Relaxed surfaces of CaGeO3 (P-1)

Miller indices refer to the conventional cell with roughly a = 8.2 Å, b = 7.6 Å, c = 7.3 Å, alpha = 90.1°, beta = 94.4°, gamma = 103.5°. A slab's termination, or an adsorbate's site, needn't be the most stable one. Unless it was free, the lattice is the bulk crystal's, which may come from another functional.

A (100) slab (6 Ca, 6 Ge and 18 O atoms), relaxed in r2SCAN with the first 14 atoms held:
30
Lattice="7.3012 0 0 -0.0151 7.5417 0 0 0 24.1734" pbc="T T F"
O 5.686 6.617 10.28
Ca 1.88 0.954 10.443
Ca 1.892 4.717 10.448
Ge 5.389 0.758 10.686
Ge 5.405 4.917 10.656
O 1.987 2.876 11.833
O 2.02 6.578 11.787
O 5.299 4.666 12.34
O 5.266 0.963 12.386
Ge 1.882 2.625 13.517
Ge 1.897 6.784 13.487
Ca 5.394 2.825 13.725
Ca 5.406 6.588 13.73
O 1.6 0.924 13.893
O 5.984 2.784 7.649
Ca 3.859 2.826 8.248
O 1.572 2.795 8.761
Ge 7.126 2.829 8.893
O 4.014 4.445 9.724
O 3.998 1.243 9.775
O 6.933 4.273 9.962
O 6.912 1.465 10.071
O 0.374 6.076 14.103
O 0.353 3.269 14.211
O 3.272 3.097 14.449
O 3.288 6.299 14.398
Ge 0.161 4.712 15.28
O 5.714 4.746 15.412
Ca 3.427 4.716 15.925
O 1.302 4.758 16.524

A (100) slab (6 Ca, 6 Ge and 18 O atoms), relaxed in r2SCAN with the first 17 atoms held:
30
Lattice="7.3012 0 0 -0.0151 7.5417 0 0 0 24.1734" pbc="T T F"
O 5.984 2.784 6.399
Ca 3.859 2.826 6.998
O 1.572 2.795 7.511
Ge 7.126 2.829 7.643
O 3.998 1.243 8.525
O 4.014 4.445 8.474
O 6.933 4.273 8.712
O 6.912 1.465 8.821
O 5.686 6.617 9.03
Ca 1.88 0.954 9.193
Ca 1.892 4.717 9.198
Ge 5.389 0.758 9.436
Ge 5.405 4.917 9.406
O 2.02 6.578 10.537
O 1.987 2.876 10.583
O 5.266 0.963 11.136
O 5.299 4.666 11.09
Ge 1.849 6.831 12.25
Ge 1.828 2.587 12.279
Ca 5.37 6.505 12.331
Ca 5.334 2.889 12.359
O 1.339 0.926 12.529
O 0.339 6.059 12.811
O 0.303 3.277 12.928
O 3.255 6.379 13.149
O 3.224 3.037 13.207
Ge 0.108 4.712 13.998
O 5.658 4.748 14.101
Ca 3.385 4.728 14.637
O 1.257 4.764 15.235

A (100) slab with OH added as an adsorbate (6 Ca, 6 Ge, 1 H and 19 O atoms, net moment 1 μB), relaxed in r2SCAN with the first 17 atoms held:
32
Lattice="7.3012 0 0 -0.0151 7.5417 0 0 0 24.1734" pbc="T T F"
O 5.984 2.784 6.399
Ca 3.859 2.826 6.998
O 1.572 2.795 7.511
Ge 7.126 2.829 7.643
O 3.998 1.243 8.525
O 4.014 4.445 8.474
O 6.933 4.273 8.712
O 6.912 1.465 8.821
O 5.686 6.617 9.03
Ca 1.88 0.954 9.193
Ca 1.892 4.717 9.198
Ge 5.389 0.758 9.436
Ge 5.405 4.917 9.406
O 2.02 6.578 10.537
O 1.987 2.876 10.583
O 5.266 0.963 11.136
O 5.299 4.666 11.09
Ge 1.825 2.619 12.281
Ge 1.83 6.806 12.25
Ca 5.302 2.896 12.432
Ca 5.313 6.492 12.402
O 1.338 0.93 12.559
O 0.325 6.045 12.792
O 0.312 3.311 12.908
O 3.192 3.059 13.236
O 3.202 6.347 13.178
H 7.126 0.923 13.282
O 6.139 0.909 13.466
Ge 0.093 4.721 14.004
O 5.645 4.738 14.117
Ca 3.364 4.725 14.69
O 1.231 4.775 15.251
